Relaxed structures: F-43m BAs(110) on Pna21 ZnSiN2(010)

3 cells of BAs(110) on 2 of ZnSiN2(010), with [001] along [001]; the film is strained by +5.0% and +3.1% in the plane and −1.0% along its normal. The learned potential PET-MAD placed the film on the substrate, for up to three pairs of terminations. DFT then relaxed up to 6 Å on each side of the interface, with the rest of the substrate held and the rest of the film rigid, and the same atoms of each slab alone.

The interface (42 As, 42 B, 48 N, 24 Si and 24 Zn atoms), relaxed in r2SCAN+rVV10:
180
Lattice="5.0186 0 0 0 10.4577 0 0 0 56" pbc="T T F"
N 0.751 2.886 7.559
N 0.751 8.115 7.559
Zn 4.914 4.562 7.872
N 3.003 4.673 7.944
Zn 4.914 9.791 7.872
N 3.003 9.901 7.944
Si 2.286 3.154 8.044
Si 2.286 8.383 8.044
N 3.003 2.047 9.131
N 3.003 7.276 9.131
Zn 5.012 2.131 9.238
Zn 5.012 7.36 9.238
Si 2.498 0.385 9.301
Si 2.498 5.614 9.301
N 0.764 0.284 9.476
N 0.764 5.513 9.476
N 3.273 4.958 10.724
N 3.273 10.187 10.724
Zn 2.506 3.071 10.912
Si 5.015 4.846 10.886
Zn 2.506 8.3 10.912
Si 5.015 10.075 10.886
N 0.473 3.169 11.033
N 0.473 8.397 11.033
N 0.478 0.561 12.276
N 0.478 5.79 12.276
Si 0 2.233 12.432
Si 0 7.462 12.432
Zn 2.509 0.439 12.451
Zn 2.509 5.668 12.451
N 3.28 2.323 12.599
N 3.28 7.552 12.599
N 0.771 2.906 13.833
N 0.771 8.134 13.833
Si 2.506 2.994 13.997
Zn 0 4.792 13.993
Si 2.506 8.223 13.997
Zn 0 10.021 13.993
N 2.985 4.665 14.165
N 2.985 9.894 14.165
N 2.985 2.051 15.39
N 2.985 7.28 15.39
Si 2.506 0.38 15.557
Zn 0 2.178 15.561
Si 2.506 5.609 15.557
Zn 0 7.407 15.561
N 0.771 0.291 15.721
N 0.771 5.52 15.721
N 3.28 4.938 16.956
N 3.28 10.166 16.956
Zn 2.51 3.051 17.116
Si 5.015 4.849 17.12
Zn 2.51 8.28 17.116
Si 5.015 10.078 17.12
N 0.476 3.178 17.287
N 0.476 8.407 17.287
N 0.476 0.563 18.512
N 0.476 5.792 18.512
Zn 2.51 0.436 18.684
Si 5.015 2.235 18.679
Zn 2.51 5.665 18.684
Si 5.015 7.463 18.679
N 3.28 2.323 18.843
N 3.28 7.552 18.843
N 0.775 2.913 20.089
N 0.768 8.117 20.081
Si 2.501 8.227 20.24
Zn 4.989 10.001 20.177
Si 2.515 2.997 20.256
Zn 0.027 4.796 20.259
N 3.005 4.672 20.396
N 2.974 9.898 20.362
Si 2.458 0.386 21.741
N 2.989 2.066 21.67
N 2.987 7.297 21.653
N 0.727 0.28 21.833
Si 2.546 5.617 21.78
Zn 5.016 7.398 21.803
Zn 0.031 2.202 21.869
N 0.82 5.532 22.015
N 3.209 10.118 23.102
N 3.373 4.927 23.153
Si 4.95 10.106 23.248
Si 0.074 4.886 23.442
Zn 2.449 8.296 23.434
Zn 2.579 3.027 23.492
N 0.396 8.425 23.511
N 0.585 3.256 23.65
N 0.393 0.637 24.485
Zn 2.597 5.814 24.637
Zn 2.518 0.279 24.847
N 0.541 5.945 24.842
Si 0.03 2.195 24.952
Si 4.972 7.649 25
N 3.458 2.773 25.323
N 3.266 7.518 25.299
B 2.83 3.089 26.555
As 1.321 5.381 26.701
B 2.561 7.292 26.658
B 2.27 0.069 26.794
As 1.121 8.781 26.822
As 1.225 1.859 26.929
B 4.953 5.37 28.326
As 3.658 0.086 28.364
As 3.77 3.6 28.352
As 3.715 7.097 28.385
B 4.901 8.804 28.445
B 4.931 1.86 28.473
B 2.437 3.601 30.012
As 1.208 5.341 30.024
B 2.428 7.075 30.041
B 2.443 0.102 30.059
As 1.2 1.839 30.085
As 1.192 8.828 30.066
As 3.703 0.108 31.72
B 4.945 1.851 31.72
As 3.703 3.594 31.72
B 4.945 5.337 31.72
As 3.703 7.08 31.72
B 4.945 8.822 31.72
B 2.436 0.108 33.393
As 1.193 1.851 33.392
B 2.436 3.594 33.393
As 1.193 5.337 33.392
B 2.436 7.08 33.393
As 1.193 8.823 33.392
As 3.703 0.108 35.065
B 4.945 1.851 35.066
As 3.703 3.594 35.065
B 4.945 5.337 35.066
As 3.703 7.08 35.065
B 4.945 8.822 35.066
B 2.436 0.108 36.738
As 1.193 1.851 36.738
B 2.436 3.594 36.738
As 1.193 5.337 36.738
B 2.436 7.08 36.738
As 1.193 8.823 36.738
As 3.703 0.108 38.411
B 4.945 1.851 38.411
As 3.703 3.594 38.411
B 4.945 5.337 38.411
As 3.703 7.08 38.411
B 4.945 8.822 38.411
B 2.436 0.108 40.084
As 1.193 1.851 40.084
B 2.436 3.594 40.084
As 1.193 5.337 40.084
B 2.436 7.08 40.084
As 1.193 8.823 40.084
As 3.703 0.108 41.757
B 4.945 1.851 41.757
As 3.703 3.594 41.757
B 4.945 5.337 41.757
As 3.703 7.08 41.757
B 4.945 8.822 41.757
B 2.436 0.108 43.43
As 1.193 1.851 43.429
B 2.436 3.594 43.43
As 1.193 5.337 43.429
B 2.436 7.08 43.43
As 1.193 8.823 43.429
As 3.695 0.111 45.098
B 4.934 1.852 45.099
As 3.695 3.597 45.098
B 4.934 5.338 45.099
As 3.695 7.083 45.098
B 4.934 8.824 45.099
B 2.437 0.107 46.775
As 1.254 1.852 46.784
B 2.437 3.593 46.775
As 1.254 5.338 46.784
B 2.437 7.079 46.775
As 1.254 8.823 46.784
B 4.697 1.851 48.01
B 4.697 5.337 48.01
B 4.697 8.823 48.01
As 3.7 0.106 48.495
As 3.7 3.592 48.495
As 3.7 7.078 48.495

The strained slab of F-43m BAs(110) alone (42 As and 42 B atoms), relaxed in r2SCAN+rVV10:
84
Lattice="5.0186 0 0 0 10.4577 0 0 0 35.84" pbc="T T F"
As 1.206 1.864 6.994
As 1.205 5.349 6.994
As 1.206 8.835 6.995
B 2.198 0.12 7.5
B 2.197 3.607 7.5
B 2.197 7.092 7.501
As 3.786 0.121 8.717
B 4.973 1.864 8.726
As 3.785 3.606 8.718
B 4.972 5.349 8.726
As 3.785 7.093 8.718
B 4.972 8.836 8.726
B 2.444 0.121 10.397
As 1.212 1.864 10.393
B 2.444 3.608 10.397
As 1.211 5.35 10.393
B 2.444 7.093 10.397
As 1.212 8.836 10.393
As 3.723 0.122 12.066
B 4.966 1.864 12.066
As 3.723 3.607 12.066
B 4.966 5.35 12.066
As 3.723 7.093 12.066
B 4.966 8.836 12.066
B 2.456 0.121 13.739
As 1.214 1.865 13.739
B 2.456 3.607 13.739
As 1.214 5.351 13.739
B 2.456 7.093 13.739
As 1.214 8.836 13.739
As 3.723 0.122 15.411
B 4.966 1.864 15.412
As 3.723 3.607 15.411
B 4.966 5.35 15.412
As 3.723 7.093 15.411
B 4.966 8.836 15.412
B 2.456 0.121 17.084
As 1.214 1.865 17.084
B 2.456 3.607 17.084
As 1.214 5.351 17.084
B 2.456 7.093 17.084
As 1.214 8.836 17.084
As 3.723 0.122 18.757
B 4.966 1.864 18.757
As 3.723 3.607 18.757
B 4.966 5.35 18.757
As 3.723 7.093 18.757
B 4.966 8.836 18.757
B 2.456 0.121 20.43
As 1.214 1.865 20.43
B 2.456 3.607 20.43
As 1.214 5.351 20.43
B 2.456 7.093 20.43
As 1.214 8.836 20.43
As 3.723 0.122 22.103
B 4.966 1.864 22.103
As 3.723 3.607 22.103
B 4.966 5.35 22.103
As 3.723 7.093 22.103
B 4.966 8.836 22.103
B 2.456 0.121 23.776
As 1.214 1.865 23.776
B 2.456 3.607 23.776
As 1.214 5.351 23.776
B 2.456 7.093 23.776
As 1.214 8.836 23.776
As 3.715 0.125 25.444
B 4.955 1.866 25.445
As 3.715 3.611 25.444
B 4.955 5.352 25.445
As 3.715 7.097 25.444
B 4.955 8.838 25.445
B 2.457 0.12 27.121
As 1.274 1.865 27.13
B 2.457 3.606 27.121
As 1.274 5.351 27.13
B 2.457 7.092 27.121
As 1.274 8.837 27.13
B 4.717 1.865 28.356
B 4.717 5.351 28.356
B 4.717 8.837 28.356
As 3.72 0.12 28.841
As 3.72 3.606 28.841
As 3.72 7.091 28.841

The interface (42 As, 42 B, 48 N, 24 Si and 24 Zn atoms), relaxed in r2SCAN+rVV10:
180
Lattice="5.0186 0 0 0 10.4577 0 0 0 56" pbc="T T F"
N 3.021 2.119 7.563
N 3.021 7.348 7.563
Zn 4.898 2.077 7.856
Zn 4.898 7.306 7.856
N 0.799 0.33 7.962
N 0.799 5.558 7.962
Si 2.425 0.675 8.07
Si 2.425 5.904 8.07
Zn 2.499 3.094 9.246
N 3.295 4.924 9.154
Zn 2.499 8.322 9.246
N 3.295 10.153 9.154
Si 0.018 4.845 9.318
Si 0.018 10.074 9.318
N 0.479 3.181 9.493
N 0.479 8.41 9.493
N 0.472 0.561 10.734
N 0.472 5.79 10.734
Zn 2.509 0.447 10.934
Si 5.011 2.239 10.891
Zn 2.509 5.676 10.934
Si 5.011 7.468 10.891
N 3.272 2.33 11.038
N 3.272 7.559 11.038
N 0.766 2.91 12.289
N 0.766 8.138 12.289
Si 2.505 2.994 12.443
Si 2.505 8.223 12.443
Zn 0 4.793 12.45
Zn 0 10.021 12.45
N 2.985 4.665 12.614
N 2.985 9.894 12.614
N 2.985 2.051 13.839
N 2.985 7.28 13.839
Si 2.506 0.38 14.007
Zn 0 2.178 14.011
Si 2.506 5.609 14.007
Zn 0 7.407 14.011
N 0.771 0.291 14.17
N 0.771 5.52 14.17
N 3.28 4.938 15.405
N 3.28 10.166 15.405
Zn 2.51 3.051 15.565
Si 5.015 4.849 15.569
Zn 2.51 8.28 15.565
Si 5.015 10.078 15.569
N 0.476 3.178 15.736
N 0.476 8.407 15.736
N 0.476 0.563 16.961
N 0.476 5.792 16.961
Zn 2.51 0.436 17.133
Si 5.015 2.235 17.129
Zn 2.51 5.665 17.133
Si 5.015 7.463 17.129
N 3.28 2.323 17.293
N 3.28 7.552 17.293
N 0.771 2.906 18.527
N 0.771 8.134 18.527
Si 2.506 2.994 18.691
Zn 0 4.792 18.687
Si 2.506 8.223 18.691
Zn 0 10.021 18.687
N 2.985 4.665 18.858
N 2.985 9.894 18.858
N 2.98 2.064 20.094
N 2.991 7.274 20.084
Si 2.486 0.389 20.242
Zn 0.007 7.373 20.23
Zn 5.012 2.201 20.271
Si 2.515 5.605 20.257
N 0.75 0.332 20.389
N 0.781 5.472 20.404
N 3.249 10.188 21.647
N 3.304 4.929 21.659
Zn 2.475 3.074 21.793
Si 0.027 4.834 21.837
Zn 2.542 8.284 21.829
Si 4.99 10.084 21.769
N 0.508 8.437 21.867
N 0.451 3.151 22.076
N 0.58 5.825 23.119
N 0.394 0.538 23.182
Si 0.118 7.502 23.284
Zn 2.487 0.457 23.373
Si 4.921 2.181 23.433
Zn 2.727 5.766 23.398
N 3.179 2.355 23.579
N 3.428 7.664 23.554
N 0.992 7.985 24.62
Si 2.3 3.057 24.868
Zn 0.453 9.949 24.919
N 0.633 2.651 24.96
Si 2.609 8.313 24.995
Zn 0.845 5.758 25.131
N 2.562 4.688 25.225
N 2.485 10.148 25.229
B 2.92 0.204 26.502
As 4.41 2.651 26.53
B 3.266 4.533 26.573
B 3.314 7.784 26.779
As 4.469 6.115 26.883
As 4.489 9.483 26.951
As 1.893 0.789 28.279
B 0.688 2.553 28.292
As 1.956 4.29 28.311
As 1.979 7.772 28.4
B 0.737 6.043 28.457
B 0.738 9.501 28.503
B 3.213 0.811 29.986
As 4.45 2.544 29.996
B 3.216 4.274 30.02
As 4.47 6.022 30.077
B 3.232 7.766 30.062
As 4.457 9.515 30.089
As 1.953 0.799 31.713
B 0.711 2.542 31.713
As 1.953 4.285 31.713
B 0.711 6.028 31.713
As 1.953 7.771 31.713
B 0.711 9.513 31.713
B 3.22 0.799 33.386
As 4.463 2.542 33.385
B 3.22 4.285 33.386
As 4.463 6.028 33.385
B 3.22 7.77 33.386
As 4.463 9.514 33.385
As 1.953 0.799 35.058
B 0.711 2.542 35.059
As 1.953 4.285 35.058
B 0.711 6.028 35.059
As 1.953 7.771 35.058
B 0.711 9.513 35.059
B 3.22 0.799 36.731
As 4.463 2.542 36.731
B 3.22 4.285 36.731
As 4.463 6.028 36.731
B 3.22 7.77 36.731
As 4.463 9.514 36.731
As 1.953 0.799 38.404
B 0.711 2.542 38.404
As 1.953 4.285 38.404
B 0.711 6.028 38.404
As 1.953 7.771 38.404
B 0.711 9.513 38.404
B 3.22 0.799 40.077
As 4.463 2.542 40.077
B 3.22 4.285 40.077
As 4.463 6.028 40.077
B 3.22 7.77 40.077
As 4.463 9.514 40.077
As 1.953 0.799 41.75
B 0.711 2.542 41.75
As 1.953 4.285 41.75
B 0.711 6.028 41.75
As 1.953 7.771 41.75
B 0.711 9.513 41.75
B 3.22 0.799 43.423
As 4.463 2.542 43.422
B 3.22 4.285 43.423
As 4.463 6.028 43.422
B 3.22 7.77 43.423
As 4.463 9.514 43.422
As 1.961 0.802 45.091
B 0.722 2.543 45.093
As 1.961 4.288 45.091
B 0.722 6.029 45.093
As 1.961 7.774 45.091
B 0.722 9.515 45.093
B 3.219 0.798 46.768
As 4.402 2.542 46.777
B 3.219 4.284 46.768
As 4.402 6.028 46.777
B 3.219 7.77 46.768
As 4.402 9.514 46.777
B 0.959 2.542 48.003
B 0.959 6.028 48.003
B 0.959 9.514 48.003
As 1.957 0.797 48.488
As 1.957 4.283 48.488
As 1.957 7.769 48.488
